Relaxed surfaces of Ca2N (Fd-3m)

Miller indices refer to the conventional cell with roughly a = 10.1 Å. A slab's termination, or an adsorbate's site, needn't be the most stable one. Unless it was free, the lattice is the bulk crystal's, which may come from another functional.

A (100) slab with Ca4 beyond the crystal's formula (36 Ca and 16 N atoms), relaxed in r2SCAN+rVV10:
52
Lattice="7.2868 0 0 0 14.5736 0 0 0 25.6335" pbc="T T F"
Ca 0.278 14.565 7.55
Ca 3.366 14.565 7.55
Ca 0.119 3.347 7.837
Ca 3.524 3.347 7.837
N 1.822 1.751 7.878
Ca 0.12 11.212 7.858
Ca 3.523 11.212 7.858
N 1.822 12.808 7.892
Ca 1.822 2.005 10.21
N 0.02 3.679 10.181
N 3.624 3.679 10.181
Ca 1.822 5.232 10.226
N 0.014 10.894 10.202
N 3.629 10.894 10.202
Ca 1.822 12.568 10.229
Ca 5.465 5.273 10.327
Ca 1.822 9.348 10.273
Ca 5.465 9.308 10.35
Ca 5.465 2.006 10.401
Ca 5.465 12.556 10.421
Ca 3.876 3.662 12.661
Ca 7.054 3.662 12.661
Ca 3.867 10.914 12.687
Ca 7.063 10.914 12.687
N 5.465 1.822 12.817
N 5.465 5.478 12.78
N 5.465 9.108 12.817
Ca 3.867 7.303 12.947
Ca 7.063 7.303 12.947
N 5.465 12.739 12.854
Ca 3.876 14.555 12.973
Ca 7.054 14.555 12.973
Ca 5.465 1.637 15.232
Ca 5.465 5.661 15.213
Ca 5.465 8.909 15.284
Ca 5.465 12.944 15.307
Ca 1.822 1.638 15.423
Ca 1.822 5.649 15.404
N 0.014 7.323 15.431
N 3.629 7.323 15.431
Ca 1.822 8.869 15.36
Ca 1.822 12.985 15.408
N 0.02 14.538 15.452
N 3.624 14.538 15.452
N 1.822 5.409 17.742
Ca 0.119 0.297 17.797
Ca 3.524 0.297 17.797
N 1.822 1.893 17.756
Ca 0.12 7.005 17.775
Ca 3.523 7.005 17.775
Ca 0.278 3.652 18.084
Ca 3.366 3.652 18.084

A (100) slab (20 Ca and 10 N atoms), relaxed in r2SCAN+rVV10:
30
Lattice="7.2868 0 0 0 7.2868 0 0 0 25.6335" pbc="T T F"
Ca 5.465 1.502 7.499
Ca 5.465 5.785 7.499
N 3.698 0 7.832
N 7.233 0 7.832
Ca 1.822 1.552 7.8
Ca 1.822 5.734 7.8
Ca 0.22 0 10.143
Ca 3.423 0 10.143
N 1.822 1.836 10.243
N 1.822 5.451 10.243
Ca 0.226 3.643 10.368
Ca 3.417 3.643 10.368
Ca 1.822 2.055 12.653
Ca 1.822 5.232 12.653
N 0 3.643 12.817
N 3.643 3.643 12.817
Ca 5.465 2.055 12.98
Ca 5.465 5.232 12.98
Ca 3.87 3.643 15.266
Ca 7.061 3.643 15.266
N 5.465 1.836 15.391
N 5.465 5.451 15.391
Ca 3.864 0 15.49
Ca 7.067 0 15.49
N 0.054 0 17.801
N 3.589 0 17.801
Ca 5.465 1.552 17.834
Ca 5.465 5.734 17.834
Ca 1.822 1.502 18.135
Ca 1.822 5.785 18.135

A (100) slab with Ca2 beyond the crystal's formula (34 Ca and 16 N atoms), relaxed in r2SCAN+rVV10:
50
Lattice="7.2868 0 0 0 14.5736 0 0 0 25.6335" pbc="T T F"
Ca 1.062 14.547 7.182
Ca 3.559 3.079 7.762
Ca 0.023 3.451 7.802
Ca 3.609 11.497 7.826
N 1.66 2.021 7.855
Ca 0.064 11.086 7.862
N 1.694 12.522 7.895
Ca 1.756 1.994 10.125
N 3.646 3.594 10.146
Ca 1.84 5.169 10.131
N 7.257 3.702 10.201
Ca 1.88 9.409 10.224
N 3.689 10.983 10.211
Ca 1.79 12.575 10.172
Ca 5.424 5.255 10.297
N 0.01 10.867 10.255
Ca 5.487 1.991 10.407
Ca 5.467 9.329 10.36
Ca 5.535 12.564 10.468
Ca 3.846 3.632 12.61
Ca 7.046 3.682 12.628
Ca 3.887 10.941 12.696
Ca 7.094 10.892 12.705
N 5.465 1.822 12.817
N 5.419 5.469 12.759
N 5.465 9.108 12.817
Ca 3.836 7.325 12.929
Ca 7.043 7.276 12.937
N 5.511 12.748 12.875
Ca 7.084 0.011 13.023
Ca 3.885 14.535 13.005
Ca 5.443 1.652 15.227
Ca 5.395 5.653 15.166
Ca 5.463 8.888 15.273
Ca 5.506 12.962 15.337
N 7.241 7.234 15.422
N 3.633 7.35 15.378
Ca 1.764 8.807 15.41
N 3.673 14.515 15.433
N 7.284 0.049 15.487
Ca 1.887 1.65 15.508
Ca 1.853 5.642 15.462
Ca 1.804 13.048 15.503
N 1.949 5.694 17.738
Ca 3.62 0.192 17.831
N 1.984 1.622 17.779
Ca 0.034 6.72 17.808
Ca 3.579 7.13 17.771
Ca 0.085 0.564 17.872
Ca 2.581 3.67 18.451

A (100) slab with Ca6 beyond the crystal's formula (38 Ca and 16 N atoms), relaxed in r2SCAN+rVV10:
54
Lattice="7.2868 0 0 0 14.5736 0 0 0 30.1692" pbc="T T F"
Ca 5.465 1.527 7.541
N 5.465 1.773 9.768
Ca 3.879 3.68 9.806
Ca 7.051 3.68 9.806
Ca 3.695 0.156 10.13
Ca 7.236 0.156 10.13
Ca 3.771 6.996 10.117
Ca 7.16 6.996 10.117
N 5.465 5.365 10.177
Ca 5.465 1.617 12.415
Ca 5.465 5.643 12.5
N 3.661 7.32 12.456
N 7.269 7.32 12.456
Ca 5.465 8.877 12.496
N 3.675 14.542 12.451
N 7.255 14.542 12.451
Ca 1.822 8.917 12.596
Ca 5.465 12.963 12.582
Ca 1.822 1.638 12.692
Ca 1.822 5.65 12.667
Ca 1.822 12.935 12.651
Ca 0.227 7.308 14.934
Ca 3.417 7.308 14.934
Ca 0.214 14.571 14.957
Ca 3.43 14.571 14.957
N 1.822 1.805 15.112
N 1.822 5.465 15.085
N 1.822 9.126 15.057
N 1.822 12.752 15.085
Ca 0.227 3.622 15.235
Ca 3.417 3.622 15.235
Ca 0.214 10.932 15.212
Ca 3.43 10.932 15.212
Ca 1.822 5.28 17.503
Ca 1.822 9.292 17.477
Ca 1.822 12.569 17.519
Ca 1.822 2.013 17.573
Ca 5.465 12.541 17.587
Ca 5.465 2.054 17.673
N 3.661 3.61 17.714
N 7.269 3.61 17.714
Ca 5.465 5.287 17.669
N 3.675 10.961 17.718
N 7.255 10.961 17.718
Ca 5.465 9.313 17.754
N 5.465 5.565 19.992
Ca 3.695 10.774 20.039
Ca 7.236 10.774 20.039
Ca 3.771 3.934 20.052
Ca 7.16 3.934 20.052
Ca 3.879 7.251 20.364
Ca 7.051 7.251 20.364
N 5.465 9.157 20.402
Ca 5.465 9.403 22.629

A (100) slab with Ca8 beyond the crystal's formula (40 Ca and 16 N atoms), relaxed in r2SCAN+rVV10:
56
Lattice="7.2868 0 0 0 14.5736 0 0 0 30.1692" pbc="T T F"
Ca 5.465 1.704 7.561
Ca 5.465 5.592 7.564
N 5.465 1.784 9.815
N 5.465 5.506 9.817
Ca 3.838 3.645 9.885
Ca 7.092 3.645 9.885
Ca 3.719 0.132 10.122
Ca 7.211 0.132 10.122
Ca 3.717 7.155 10.13
Ca 7.213 7.155 10.13
Ca 5.465 1.611 12.437
Ca 5.465 5.675 12.436
N 3.674 7.324 12.448
N 7.256 7.324 12.448
N 3.671 14.533 12.441
N 7.259 14.533 12.441
Ca 5.465 8.904 12.556
Ca 1.822 12.923 12.647
Ca 5.465 12.951 12.557
Ca 1.822 1.641 12.671
Ca 1.822 5.651 12.685
Ca 1.822 8.929 12.664
Ca 0.214 14.569 14.94
Ca 3.43 14.569 14.94
Ca 0.211 7.293 14.976
Ca 3.432 7.293 14.976
N 1.822 1.822 15.084
N 1.822 5.465 15.085
N 1.822 9.108 15.085
N 1.822 12.752 15.085
Ca 0.211 3.637 15.193
Ca 3.432 3.637 15.193
Ca 0.214 10.935 15.23
Ca 3.43 10.935 15.23
Ca 1.822 2.001 17.506
Ca 1.822 5.279 17.484
Ca 1.822 9.289 17.498
Ca 1.822 12.581 17.522
Ca 5.465 2.026 17.613
Ca 5.465 12.552 17.612
N 3.674 3.606 17.721
N 7.256 3.606 17.721
Ca 5.465 5.255 17.733
Ca 5.465 9.319 17.732
N 3.671 10.97 17.728
N 7.259 10.97 17.728
Ca 3.717 3.775 20.039
Ca 7.213 3.775 20.039
Ca 3.719 10.798 20.047
Ca 7.211 10.798 20.047
Ca 3.838 7.286 20.284
Ca 7.092 7.286 20.284
N 5.465 5.425 20.352
N 5.465 9.146 20.354
Ca 5.465 5.338 22.605
Ca 5.465 9.226 22.609
